Relaxed structures: Cu3Ni on amorphous SiO2

The learned potential PET-MAD made the oxide and the electrode by melting and quenching. DFT then relaxed the atoms toward forces of 0.1 eV/Å.

A periodic stack of oxide and electrode (Cu79Ni26O68Si34), relaxed in r2SCAN:
207
Lattice="10.5 0 0 0 10.5 0 0 0 26.0971" pbc="T T T"
Si 5.532 1.251 0.08
O 5.212 10.157 0.148
O 4.13 2.019 0.203
Si 2.343 7.338 0.219
O 1.916 5.768 0.261
O 8.428 3.43 0.448
O 6.538 7.897 0.386
Si 5.085 8.613 0.636
O 8.9 9.159 0.6
Si 2.842 2.623 0.942
O 6.617 1.623 1.22
Si 7.874 8.121 1.284
O 1.861 8.232 1.478
Si 7.992 2.382 1.644
O 8.721 6.755 1.634
O 2.081 1.477 1.777
O 9.159 1.276 1.955
O 3.339 3.771 1.966
O 4.776 8.655 2.222
O 7.337 8.596 2.734
O 0.107 9.54 2.846
O 7.643 3.163 3.036
Si 1.619 8.875 2.963
Si 9.814 0.436 3.212
Si 8.903 6.397 3.191
Si 2.022 1.21 3.378
Si 5.857 8.894 3.395
O 2.505 10.152 3.501
Si 3.608 3.712 3.561
O 9.901 5.142 3.663
O 5.176 3.534 3.824
O 6.013 10.432 3.829
O 0.486 1.354 3.882
O 7.469 6.166 3.93
O 2.063 7.65 3.947
O 2.889 2.353 4.134
O 3.055 5.106 4.15
O 9.724 7.414 4.228
O 8.66 0.207 4.301
Si 6.652 3.176 4.336
O 5.399 8.026 4.641
Si 7.161 0.303 4.93
Si 2.568 6.446 4.918
Si 10.222 6.053 5.03
O 6.787 1.843 5.219
O 7.006 4.233 5.503
Si 7.451 5.76 5.511
O 1.169 6.013 5.695
O 3.675 6.849 6.003
O 9.011 5.766 6.113
Si 5.106 7.678 6.238
O 7.058 9.868 6.216
O 6.458 6.637 6.426
Cu 9.985 1.124 6.951
Cu 3.694 1.05 7.401
Cu 5.374 9.681 7.48
Cu 8.196 10.276 7.713
Ni 6.171 1.512 7.857
Cu 0.486 3.047 7.883
Cu 6.765 3.96 8.091
Ni 9.068 4.692 8.084
Cu 1.454 0.648 8.154
Cu 4.45 3.119 8.314
Cu 2.503 4.668 8.265
Cu 0.22 6.701 8.37
Ni 8.529 2.238 8.488
Cu 7.009 6.323 8.541
Cu 4.913 7.713 8.774
Cu 3.261 9.527 8.794
Cu 0.986 8.868 9.167
Cu 4.721 5.236 9.323
Cu 9.836 0.228 9.386
Cu 2.404 2.539 9.412
Cu 2.603 6.843 9.411
Cu 9.05 8.424 9.351
Ni 4.503 0.956 9.621
Cu 0.488 4.705 9.62
Cu 6.787 10.397 9.594
Cu 6.268 2.697 9.945
Ni 8.926 6.136 10.005
Cu 10.498 2.41 10.204
Ni 8.544 3.902 10.232
Cu 6.851 7.903 10.404
Cu 1.699 0.429 10.582
Ni 0.577 6.942 10.728
Cu 4.94 9.339 10.741
Ni 8.231 1.601 10.77
Cu 2.694 4.698 10.783
Cu 6.659 5.407 10.828
Ni 2.621 8.68 11.027
Cu 4.502 6.899 11.059
Cu 4.197 2.67 11.315
Ni 8.418 9.866 11.261
Cu 0.25 9.131 11.512
Cu 5.99 0.953 11.669
Cu 1.775 2.569 11.835
Cu 8.738 7.633 11.818
Cu 0.42 4.858 11.998
Cu 3.585 0.345 12.123
Cu 10.117 0.862 12.082
Cu 7.024 3.352 12.091
Cu 2.46 6.601 12.308
Cu 9.397 3.079 12.39
Cu 4.638 4.778 12.354
Cu 8.53 5.355 12.659
Ni 6.242 6.899 12.689
Ni 6.784 9.146 12.659
Cu 4.285 8.598 12.975
Cu 7.867 1.027 13.202
Cu 0.077 7.009 13.156
Cu 1.435 0.541 13.432
Cu 2.319 4.488 13.431
Cu 1.885 8.661 13.383
Ni 3.329 2.197 13.665
Ni 5.7 2.521 13.746
Ni 9.754 9.328 13.667
Ni 5.548 0.172 13.923
Cu 6.458 4.888 13.91
Cu 0.653 2.767 13.978
Ni 4.225 6.454 14.107
Ni 8.098 7.403 14.074
Cu 8.32 3.181 14.548
Ni 10.42 4.979 14.48
Cu 3.351 10.348 14.614
Cu 4.18 4.168 14.844
Ni 1.898 6.554 14.758
Cu 5.81 8.178 14.816
Cu 9.704 0.941 14.884
Cu 7.702 9.694 14.901
Cu 1.095 9.585 15.406
Ni 6.991 1.341 15.519
Cu 8.294 5.45 15.456
Cu 10.113 7.374 15.509
Ni 4.566 1.726 15.707
Cu 2.134 2.016 15.762
Ni 6.179 3.547 15.922
Cu 3.37 8.245 15.854
Cu 1.781 4.448 15.985
Cu 5.996 6.009 15.965
Cu 10.247 3.018 16.215
Cu 5.219 10.05 16.291
Ni 7.749 7.792 16.415
Ni 3.669 5.924 16.468
Ni 9.469 9.555 16.547
Cu 2.92 0.051 16.991
Cu 0.548 0.828 17.108
Cu 3.775 3.446 17.107
Cu 10.063 5.278 17.077
Cu 1.493 6.759 17.103
Cu 8.685 1.306 17.188
Cu 8.092 3.643 17.271
Cu 5.458 7.853 17.321
Cu 7.232 9.889 17.447
Cu 6.131 1.885 17.649
Cu 1.095 9.018 17.688
Cu 7.748 5.963 17.843
Cu 9.659 7.549 17.905
Cu 5.69 4.615 17.967
O 3.374 9.658 19.982
O 3.425 2 20.119
O 4.799 4.502 20.071
O 7.964 0.288 20.237
O 5.042 7.284 20.234
O 10.043 8.997 20.505
O 5.936 2.186 20.581
Si 4.578 8.795 20.7
O 5.69 9.986 20.746
Si 3.01 0.57 20.778
Si 4.538 3.011 20.769
O 1.405 0.514 20.947
Si 6.62 0.793 21.015
Si 5.019 5.842 21.043
Si 8.693 9.675 21.173
Si 0.464 9.876 21.576
O 7.612 8.683 21.875
O 6.336 5.455 21.966
O 3.733 5.842 22.041
O 3.774 0.554 22.242
O 4.068 8.512 22.22
O 9.622 0.001 22.279
O 4.058 3.319 22.297
O 7.149 1.05 22.53
O 1.26 8.976 22.639
Si 3.718 4.667 23.173
Si 4.176 9.791 23.212
Si 6.987 8.602 23.396
Si 6.386 5.622 23.627
O 6.288 7.217 23.749
O 5.75 9.672 23.683
O 8.485 2.89 23.919
O 2.303 4.682 23.943
Si 7.542 1.579 24.004
O 5.004 4.926 24.16
Si 1.511 9.174 24.227
O 8.346 8.706 24.261
O 3.012 9.831 24.357
O 7.669 5.163 24.52
O 6.126 1.79 24.764
O 0.243 9.939 24.901
O 8.387 0.626 24.999
Si 8.748 4.036 25.047
O 10.287 4.612 25.022
O 1.575 7.754 24.953
Si 9.156 9.739 25.204
Si 1.404 4.612 25.313
O 1.777 3.197 25.984
O 3.93 7.675 26.088

A periodic stack of oxide and electrode (Cu79Ni26O68Si34), relaxed in r2SCAN:
207
Lattice="10.5 0 0 0 10.5 0 0 0 27.109" pbc="T T T"
O 3.763 0.287 0.209
O 1.369 6.057 0.194
O 2.724 3.789 0.691
O 5.377 8.816 1.005
Si 6.773 8.034 1.159
O 10.098 7.805 1.262
Si 0.547 6.521 1.522
Si 4.354 9.977 1.455
O 7.911 9.1 1.556
O 10.182 5.209 1.944
O 1.738 1.592 2.031
Si 2.548 3.024 2.13
O 3.074 9.183 2.06
O 10.118 10.377 2.1
Si 9.384 8.936 2.199
O 6.61 6.878 2.314
O 5.135 0.535 2.395
O 1.537 7.057 2.702
Si 0.343 1.157 2.787
O 9.97 2.555 2.778
O 3.973 2.804 2.835
O 4.064 6.871 2.984
O 1.652 3.97 3.09
Si 0.03 4.07 3.058
Si 2.835 7.933 3.06
Si 5.55 7.212 3.499
Si 4.769 1.591 3.571
O 9.242 8.376 3.72
O 5.733 8.776 3.944
O 0.626 0.651 4.301
O 6.042 2.239 4.329
O 10.023 4.656 4.438
O 2.776 8.637 4.518
O 3.761 0.772 4.556
O 5.739 6.739 5.081
O 7.494 4.432 5.179
Si 9.02 8.25 5.329
Si 3.339 9.927 5.345
Si 6.887 2.927 5.56
Si 8.97 5.012 5.591
Si 5.953 8.395 5.594
Si 0.531 0.157 5.846
O 9.059 6.656 5.771
O 7.539 8.78 5.801
O 8.226 2.029 5.858
O 10.125 9.275 5.988
O 4.719 9.432 6.127
O 2.076 10.302 6.309
O 0.024 1.401 6.738
O 6.03 2.974 6.915
O 9.491 4.096 6.868
Cu 4.806 6.226 6.958
Si 9.248 2.391 7.127
Cu 6.802 7.33 7.931
Cu 4.625 8.509 7.987
Cu 6.421 1.487 8.236
Cu 6.066 4.359 8.35
Cu 3.675 4.735 8.609
Ni 2.878 7.002 8.679
Cu 0.004 8.544 8.842
Cu 2.337 9.457 8.801
Cu 9.515 4.425 9.048
Cu 8.6 2.17 9.289
Ni 5.135 6.451 9.267
Cu 2.416 1.505 9.438
Cu 1.366 5.299 9.447
Cu 8.548 10.218 9.398
Cu 4.462 0.225 9.541
Cu 6.289 9.216 9.602
Cu 4.857 2.635 9.705
Cu 8.23 7.869 9.715
Cu 0.399 0.314 9.917
Cu 7.424 5.573 10.042
Cu 10.015 6.476 10.277
Cu 4.01 8.405 10.328
Ni 0.313 2.795 10.394
Cu 2.732 3.601 10.364
Cu 6.63 0.937 10.513
Ni 1.583 7.695 10.511
Ni 5.248 4.665 10.901
Ni 3.29 6.058 10.961
Ni 10.01 8.874 11.124
Cu 2.559 10.22 11.075
Cu 7.14 3.197 11.229
Cu 6.007 7.305 11.25
Cu 9.048 1.091 11.41
Cu 9.164 4.558 11.503
Cu 7.662 9.481 11.762
Cu 4.48 1.728 11.924
Cu 1.082 4.693 11.861
Cu 8.347 7.128 12.014
Cu 1.995 2.065 12.072
Cu 5.317 9.955 12.197
Ni 0.51 0.245 12.436
Cu 3.371 4.072 12.52
Ni 7.089 5.286 12.575
Cu 0.064 6.786 12.645
Cu 3.891 8.098 12.71
Cu 1.496 8.614 12.722
Cu 7.171 1.359 12.832
Cu 10.161 2.785 12.837
Ni 4.845 5.877 12.94
Ni 2.998 0.011 13.321
Ni 5.6 3.487 13.251
Cu 2.381 6.294 13.311
Cu 9.414 8.872 13.435
Cu 6.367 7.723 13.497
Cu 7.921 3.397 13.995
Cu 9.796 4.989 14.002
Cu 9.317 0.795 14.085
Ni 3.441 2.28 14.152
Cu 5.433 1.133 14.318
Cu 1.534 4.044 14.287
Cu 7.23 9.871 14.274
Cu 1.151 1.613 14.36
Cu 8.411 6.902 14.596
Ni 4.83 9.412 14.619
Ni 0.709 9.791 14.691
Cu 3.929 4.538 14.782
Ni 6.357 5.481 14.848
Ni 2.642 8.439 14.84
Cu 4.494 7.024 15.108
Ni 0.351 7.37 15.057
Ni 9.96 2.928 15.395
Ni 2.682 0.297 15.56
Cu 7.618 1.481 15.585
Cu 5.88 3.235 15.71
Cu 2.29 6.097 15.692
Ni 6.565 8.028 15.813
Cu 9.04 9.222 15.838
Cu 8.355 4.78 16.075
Cu 2.417 2.745 16.294
Ni 0.306 4.983 16.326
Cu 4.528 1.302 16.509
Cu 0.269 0.767 16.611
Ni 6.357 10.15 16.672
Cu 4.764 5.277 16.804
Ni 4.041 9.313 16.79
Cu 9.26 6.914 16.936
Cu 1.597 9.041 16.871
Ni 6.91 6.381 17.309
Cu 8.662 2.786 17.4
Ni 3.409 7.134 17.499
Cu 8.54 0.375 17.63
Cu 0.563 2.99 17.747
Cu 2.461 4.803 17.726
Cu 1.039 6.871 17.73
Cu 6.501 1.765 17.841
Cu 2.495 0.765 17.893
Cu 6.663 4.14 17.868
Cu 7.782 8.568 17.92
Cu 4.351 3.176 17.951
Cu 10.126 9.02 18.075
Cu 5.462 8.168 18.24
Cu 4.83 0.123 18.671
Cu 2.948 8.974 18.9
Cu 5.097 5.865 18.991
O 0.156 3.151 19.856
O 4.866 0.867 20.902
O 2.405 2.195 20.858
O 8.463 4.309 20.916
O 5.934 5.689 20.91
Si 0.804 2.12 21.02
O 0.317 0.585 21.1
Si 10.069 4.164 21.056
O 0.046 8.334 21.083
O 0.164 5.653 21.346
Si 3.875 2.102 21.475
O 4.621 3.513 21.521
Si 7.47 5.436 21.537
O 8.334 6.792 21.637
Si 9.947 7.023 21.853
Si 0.201 9.718 21.963
O 0.175 3.116 22.179
Si 5.258 4.824 22.191
Si 4.868 0.193 22.431
O 4.14 9.257 22.558
O 6.76 4.741 22.872
O 1.522 9.553 22.898
O 9.321 9.72 22.851
O 3.831 1.388 22.952
O 6.262 0.262 23.238
O 4.171 5.468 23.158
O 10.107 7.357 23.464
Si 2.885 9.041 23.602
O 2.812 7.486 24.037
Si 9.191 8.595 24.052
O 7.75 7.903 24.314
O 0.002 1.515 24.377
Si 3.851 6.329 24.504
Si 6.403 0.417 24.87
O 3.236 9.891 24.919
O 5.255 7.011 24.966
O 7.891 0.975 25.233
O 9.645 9.516 25.332
Si 9.493 0.661 25.398
O 5.125 1.291 25.371
Si 6.538 7.898 25.4
O 6.157 9.464 25.533
O 2.416 1.735 25.646
O 3.18 5.339 25.603
Si 0.86 2.168 25.658
Si 3.642 0.698 25.785
O 0.955 3.784 25.88
Si 2.063 4.739 26.646
O 10.293 1.365 26.681
O 7.073 7.354 26.826

A periodic stack of oxide and electrode (Cu79Ni26O68Si34), relaxed in r2SCAN:
207
Lattice="10.5 0 0 0 10.5 0 0 0 27.39" pbc="T T T"
Si 1.451 10.273 0.044
O 0.842 8.792 0.075
Si 2.919 5.997 0.165
O 0.561 2.85 0.287
Si 0.24 7.363 0.485
O 1.402 6.252 0.699
O 6.293 8.866 1.177
Si 3.776 3.421 1.349
O 3.709 5.066 1.259
O 1.257 0.595 1.432
Si 1.029 2.193 1.712
O 9.823 7.652 1.759
O 5.039 2.775 2.114
O 2.43 2.898 2.088
O 6.838 0.798 2.257
Si 6.663 9.685 2.523
O 10.426 2.405 2.88
Si 6.119 2.025 3.067
O 8.084 9.112 3.139
Si 9.316 8.045 3.222
O 5.319 9.482 3.432
O 7.088 3.224 3.591
O 8.774 6.67 3.863
O 0.158 8.443 4.109
O 3.096 0.64 4.304
O 5.575 1.276 4.421
Si 10.339 2.913 4.431
O 10.397 4.55 4.412
Si 4.583 10.469 4.513
O 3.654 3.158 4.745
O 4.702 5.651 4.879
Si 9.41 5.705 4.978
O 2.209 6.661 4.999
Si 7.535 3.517 5.139
O 1.128 2.281 5.159
O 8.911 2.56 5.215
Si 2.716 1.914 5.295
Si 0.998 7.72 5.319
Si 4.628 4.141 5.571
O 8.117 4.968 5.596
O 4.425 9.573 5.834
O 6.09 3.515 5.943
Si 3.525 6.232 5.887
O 10.309 6.707 5.958
O 1.708 8.86 6.249
O 3.595 4.773 6.744
O 3.103 1.667 6.827
O 3.768 7.416 6.944
Si 3.351 9.046 6.992
Cu 0.783 9.947 7.802
Cu 10.233 6.362 8.016
Cu 9.38 2.229 8.143
Cu 3.019 3.238 8.214
Ni 3.19 0.297 8.329
Cu 8.3 8.951 8.277
Cu 0.697 4.103 8.819
Cu 8.807 4.528 8.792
Cu 1.906 6.981 8.941
Cu 7.55 0.758 9.009
Cu 5.567 9.905 8.992
Cu 1.13 1.74 9.106
Cu 5.133 1.751 9.245
Cu 6.267 7.652 9.268
Cu 9.806 0.2 9.487
Cu 10.334 8.314 9.533
Ni 6.705 5.354 9.605
Ni 8.508 6.842 9.649
Cu 3.62 8.562 9.658
Cu 4.78 3.999 9.868
Cu 7.147 2.958 9.99
Cu 1.619 10.009 10.05
Cu 2.625 5.025 10.075
Ni 0.187 5.875 10.344
Ni 3.013 2.414 10.435
Cu 9.629 2.831 10.432
Cu 8.007 9.085 10.597
Cu 3.898 0.217 10.734
Cu 4.571 6.4 10.704
Ni 6.335 0.563 11.102
Cu 8.609 4.915 11.177
Cu 1.515 7.73 11.182
Cu 5.551 8.785 11.324
Cu 8.631 0.857 11.447
Cu 1.207 3.718 11.408
Ni 6.997 6.854 11.537
Cu 0.627 1.295 11.653
Ni 6.164 4.593 11.738
Cu 10.296 9.52 11.781
Cu 5.111 2.323 11.896
Cu 9.327 7.302 12.04
Ni 3.753 4.16 12.121
Ni 2.173 9.975 12.322
Cu 7.626 2.849 12.412
Cu 3.571 8.126 12.351
Ni 2.526 5.983 12.624
Cu 2.733 1.787 12.754
Ni 0.239 5.509 12.787
Cu 7.292 9.632 12.814
Ni 4.501 0.089 12.977
Cu 9.925 3.152 12.995
Ni 5.176 6.298 13.031
Cu 8.252 5.131 13.435
Ni 1.184 7.969 13.526
Ni 6.427 1.287 13.743
Cu 8.864 1.004 13.773
Cu 1.733 3.735 13.769
Cu 7.44 7.385 13.927
Cu 5.352 8.596 13.948
Ni 0.67 0.077 13.981
Cu 9.305 9.046 13.991
Cu 6.134 4.022 14.111
Ni 3.843 4.826 14.374
Cu 4.351 2.407 14.46
Cu 9.83 6.829 14.542
Ni 3.499 7.168 14.545
Ni 2.849 9.413 14.557
Cu 8.231 3.076 14.952
Ni 1.621 5.926 14.978
Cu 0.154 2.096 15.232
Cu 10.286 4.479 15.207
Cu 7.008 9.906 15.231
Ni 4.711 0.181 15.341
Cu 2.385 1.2 15.333
Cu 5.768 6.213 15.381
Cu 8.118 5.616 15.746
Cu 0.598 8.901 15.761
Cu 9.329 0.05 15.878
Ni 2.591 3.558 15.968
Cu 6.453 1.78 16.122
Cu 8.257 8.074 16.167
Cu 4.769 8.365 16.242
Ni 5.073 3.896 16.356
Cu 3.664 5.787 16.558
Ni 2.304 7.626 16.635
Cu 10.312 6.79 16.913
Cu 4.047 1.846 17.044
Cu 2.958 9.975 17.002
Ni 7.243 3.979 17.139
Cu 8.966 2.101 17.161
Cu 0.694 0.376 17.31
Cu 1.423 5.14 17.335
Cu 0.941 2.767 17.477
Cu 9.577 4.445 17.544
Cu 7.718 10.402 17.589
Cu 5.357 10.388 17.668
Cu 5.632 5.874 17.888
Cu 9.665 8.975 17.861
Cu 8.055 6.326 17.995
Cu 6.558 8.235 17.951
Cu 3.445 3.997 18.189
Cu 6.749 1.966 18.451
Cu 4.103 8.348 18.489
Cu 1.494 8.601 18.54
Cu 2.883 6.379 18.762
O 7.846 2.043 20.293
O 10.283 3.242 20.452
O 10.445 0.571 20.726
Si 9.469 1.882 20.822
O 0.511 8.42 20.892
O 1.014 5.645 21.109
Si 0.229 4.286 21.606
Si 0.226 9.813 21.748
O 6.367 0.54 21.815
Si 1.024 7.133 21.795
Si 7.296 1.871 21.886
O 8.875 1.87 22.356
O 9.419 4.812 22.438
O 2.484 7.531 22.394
O 9.35 9.642 22.576
O 1.093 3.4 22.676
O 4.275 9.47 22.699
O 1.567 9.944 22.705
O 6.515 2.886 22.892
O 10.455 7.108 23.023
Si 5.635 10.264 23.061
Si 2.805 8.938 23.169
O 6.844 9.29 23.59
Si 9.785 5.791 23.688
Si 8.421 9.652 23.889
O 5.199 0.957 24.09
Si 5.801 2.464 24.312
Si 0.93 3.554 24.29
O 0.496 5.101 24.533
O 8.412 0.615 24.564
O 8.496 6.136 24.587
O 4.738 3.588 24.741
O 2.852 8.68 24.778
O 10.273 2.707 25.026
O 2.274 3.04 24.991
O 9.046 8.645 24.971
O 6.785 2.331 25.59
Si 8.611 7.292 25.728
Si 3.51 3.684 25.789
Si 7.779 1.119 25.967
O 5.145 8.988 26.046
O 3.071 5.197 26.146
Si 3.574 8.768 26.242
O 0.708 0.616 26.273
Si 10.386 1.998 26.469
O 7.254 7.589 26.526
O 9.786 6.816 26.706
O 7.185 10.329 26.692
O 8.886 1.703 26.966
Si 6.459 8.931 26.97
O 3.003 10.059 27.043
O 3.817 2.908 27.181
O 3.482 7.466 27.204

A periodic stack of oxide and electrode (Cu79Ni26O68Si34), relaxed in r2SCAN:
207
Lattice="10.5 0 0 0 10.5 0 0 0 26.5896" pbc="T T T"
O 6.436 4.623 0.212
Si 7.724 3.643 0.273
Si 4.893 5.035 0.519
O 0.479 2.468 0.695
O 3.01 1.667 0.812
O 9.075 4.383 0.77
O 8.945 9.099 1.119
O 7.478 2.429 1.335
O 1.097 4.95 1.335
Si 10.439 3.815 1.422
O 4.737 6.415 1.367
Si 3.732 7.681 1.383
O 4.293 3.883 1.478
Si 3.878 2.407 1.94
O 2.295 7.232 1.976
O 10.129 6.969 2.089
O 5.207 1.512 2.165
Si 1.069 6.251 2.306
O 4.351 8.844 2.319
Si 9.459 8.38 2.468
Si 6.691 1.925 2.65
O 10.157 3.595 3.017
O 2.944 2.555 3.251
O 0.126 9.142 3.294
O 7.526 0.739 3.431
O 8.147 8.313 3.416
O 6.492 3.082 3.789
O 1.074 5.686 3.839
O 7.417 5.788 3.797
O 0.804 1.023 3.891
Si 4.621 8.998 3.888
O 5.05 0 4.335
Si 0.238 4.376 4.33
Si 7.219 7.346 4.293
Si 1.948 2.056 4.407
O 5.72 7.909 4.352
Si 0.273 10.141 4.548
O 3.226 8.864 4.704
Si 7.964 0.54 4.996
O 1.232 3.341 5.088
O 9.324 10.282 5.21
O 9.503 4.813 5.291
Si 8.004 5.407 5.307
O 2.808 1.153 5.433
Si 6.674 2.942 5.394
O 8.059 2.063 5.612
O 7.826 6.97 5.801
O 1.207 9.698 5.818
Si 2.792 10.047 5.752
Si 5.352 0.405 5.898
O 5.468 2.031 6.011
O 6.957 4.388 6.028
O 6.877 10.29 5.988
O 4.155 10.137 6.753
Cu 8.433 1.936 7.749
Ni 7.8 10.068 8.296
Cu 10.141 0.21 8.624
Cu 0.349 4.921 8.567
Cu 7.207 7.715 8.765
Cu 3.55 10.424 8.823
Cu 0.064 2.516 8.853
Cu 6.43 3 8.909
Cu 2.748 5.704 8.993
Cu 9.531 8.423 9.141
Cu 5.931 0.668 9.382
Cu 2.18 3.375 9.466
Cu 8.637 3.735 9.476
Cu 5.138 6.397 9.489
Cu 1.422 9.128 9.581
Cu 8.861 6.111 9.733
Cu 5.264 8.825 9.868
Ni 1.619 0.983 9.979
Ni 8.234 1.346 9.957
Cu 4.464 4.107 10.037
Cu 0.751 6.788 10.123
Cu 3.895 1.761 10.464
Cu 7.613 9.472 10.54
Ni 6.761 4.801 10.574
Cu 3.158 7.468 10.648
Cu 0.079 4.361 10.842
Ni 9.995 10.1 10.924
Cu 6.909 7.145 11.092
Cu 3.301 9.866 11.099
Ni 10.249 1.911 11.202
Cu 6.141 2.432 11.182
Cu 2.483 5.121 11.321
Cu 9.307 7.797 11.52
Cu 5.652 0.027 11.742
Cu 1.924 2.757 11.818
Cu 8.358 3.126 11.898
Cu 4.815 5.807 11.864
Cu 1.197 8.444 11.96
Cu 8.599 5.495 12.11
Cu 1.372 0.366 12.328
Cu 8.009 0.729 12.261
Cu 4.962 8.196 12.293
Ni 4.18 3.465 12.433
Cu 0.522 6.143 12.578
Cu 3.659 1.142 12.867
Ni 7.329 8.854 12.862
Cu 6.468 4.21 12.959
Ni 2.861 6.857 13.089
Cu 10.387 3.784 13.15
Cu 9.71 9.518 13.257
Ni 6.643 6.57 13.443
Cu 3.021 9.257 13.448
Ni 10.007 1.383 13.51
Cu 5.905 1.83 13.51
Ni 2.253 4.517 13.637
Cu 9.027 7.208 13.88
Cu 5.377 9.931 14.075
Cu 1.683 2.174 14.17
Cu 4.552 5.218 14.208
Cu 8.094 2.515 14.32
Ni 0.914 7.901 14.351
Cu 8.326 4.921 14.477
Cu 7.706 0.128 14.57
Ni 4.695 7.6 14.643
Ni 1.083 10.282 14.667
Ni 3.951 2.881 14.803
Cu 0.262 5.574 14.944
Cu 3.38 0.546 15.197
Cu 7.045 8.234 15.193
Ni 6.208 3.597 15.317
Ni 2.613 6.26 15.373
Cu 10.128 3.209 15.462
Cu 9.453 8.927 15.591
Cu 9.71 0.822 15.837
Cu 2.744 8.653 15.767
Cu 5.625 1.264 15.871
Cu 6.34 5.923 15.902
Cu 2.01 3.916 15.978
Cu 8.746 6.572 16.286
Ni 5.04 9.33 16.367
Cu 1.476 1.562 16.513
Ni 4.252 4.6 16.539
Ni 7.769 1.912 16.735
Cu 8.155 4.243 16.816
Cu 0.605 7.298 16.79
Cu 7.347 10.049 16.859
Cu 4.371 7.01 17.007
Ni 0.84 9.688 16.971
Cu 0.02 4.908 17.292
Ni 3.748 2.258 17.39
Ni 3.173 10.41 17.442
Ni 5.973 3.238 17.589
Cu 6.655 7.736 17.571
Cu 2.333 5.735 17.681
Cu 9.946 2.545 17.762
Cu 8.999 8.351 17.896
Cu 9.298 0.219 18.145
Cu 2.529 8.169 18.133
Cu 5.542 0.774 18.23
Cu 1.779 3.386 18.29
Cu 1.144 0.792 18.747
Cu 4.782 9.007 18.727
Cu 7.182 9.567 19.131
Cu 0.459 8.91 19.161
O 5.457 3.89 19.371
Ni 3.515 0.6 19.586
Si 4.229 2.672 19.85
O 2.708 3.376 20.357
O 7.817 2.97 20.536
O 1.794 0.903 20.616
Si 6.339 3.647 20.762
O 0.015 2.923 20.953
O 9.162 0.671 21.149
Si 1.595 2.412 21.135
O 0.089 8.747 21.188
Si 9.058 2.303 21.337
O 5.176 2.649 21.317
O 8.744 6.59 21.509
O 6.561 5.048 21.57
Si 9.92 10.067 22.031
Si 9.726 7.681 22.163
Si 7.569 5.934 22.459
O 1.82 2.486 22.744
O 8.943 8.989 22.82
O 8.687 2.491 22.906
O 0.369 0.233 23.152
O 6.927 7.221 23.205
O 0.123 6.922 23.27
O 2.429 4.831 23.532
O 8.231 5.011 23.603
Si 1.55 3.529 23.917
Si 8.883 3.602 24.053
O 3.487 7.117 24.113
O 10.478 3.813 24.222
O 5.22 9.094 24.255
Si 6.543 8.108 24.493
O 1.3 8.783 24.655
Si 0.644 10.256 24.681
Si 2.887 5.761 24.754
Si 0.556 7.347 24.783
Si 4.353 8.015 25.128
O 2.168 3.133 25.357
O 8.101 3.096 25.38
O 7.592 8.922 25.365
O 1.606 0.701 25.511
O 1.502 6.25 25.476
O 5.71 7.143 25.525
O 9.765 10.229 25.511
O 9.762 7.559 25.724
O 3.944 5.129 25.795
Si 9.004 8.945 26.105
Si 1.786 2.001 26.426
O 3.559 8.343 26.496
